Hf2ZrSe3Te3 (P31m)

This crystal was derived from ZrSeTe (P3m1; itself a constructed crystal) by replacing 66.7% of the Zr by Hf in an ordered pattern.

How was it computed?
The geometry is from r2SCAN+D3(BJ) (our DFT code, 500 eV cutoff) under symmetry constraints. Values from rVV10 (our DFT code) and LDA (VASP) follow a separate relaxation.

Computing times, on virtual CPUs of a shared AMD EPYC server
Method | k-points | One run
r2SCAN+D3(BJ) (our DFT code) | 5×6×6 | 2 min on 1 CPU
rVV10 (our DFT code) | 5×6×6 | 76 s on 1 CPU
LDA (VASP) | 5×6×6 | not given
r2SCAN (VASP) | 5×6×6 | not given
HSE06+D3(BJ) (VASP) | 6×6×6 | not given
HISS+SOC (our DFT code) | 5×6×6 | 10 min on 16 CPUs
One run is the wall time to compute the 9-atom cell from scratch, at fixed geometry with those k-points, plus any analysis of its bands, orbitals and charges, which differs between methods. HSE06+D3(BJ) (VASP) takes its exact exchange from every second k-point along each axis.

The density of states is a broadened average over interpolated bands, and can be 20% or more from the value at the Fermi level itself.

Where are the atoms?
The crystal is trigonal (P31m). Its primitive cell in POSCAR format:
Hf2ZrSe3Te3
1.0
0 0 6.5009
0 6.7036 0
-5.8055 -3.3518 0
Se Hf Zr Te
3 2 1 3
Direct
0.7746 0.0044 0.671
0.7746 0.329 0.3333
0.7746 0.6667 0.9956
0.001 0 0
0.001 0.3333 0.6667
0.998 0.6667 0.3333
0.2824 0.3324 0.9991
0.2824 0.6667 0.6676
0.2824 0.0009 0.3333

What is known of its stability?
At 0 K, r2SCAN+D3(BJ) finds no imaginary vibration at the zone centre.

What does the calculation predict?
Property | Method and value
Formation energy (eV/atom) | r2SCAN+D3(BJ) gives −1.280, rVV10 gives −1.034, LDA gives −1.086
Volume per atom (Å³) | r2SCAN+D3(BJ) gives 28.11, rVV10 gives 28.64, LDA gives 25.68
Bulk modulus (GPa) | rVV10 gives 31
Density of states within 0.4 eV of E_F (states/eV per atom) | r2SCAN+D3(BJ) gives 0.17, rVV10 gives 0.26, LDA gives 0.29
Shear modulus (GPa) | rVV10 gives 20

It has no band gap in r2SCAN+D3(BJ), and the states at the Fermi level are mainly Hf d and Zr d.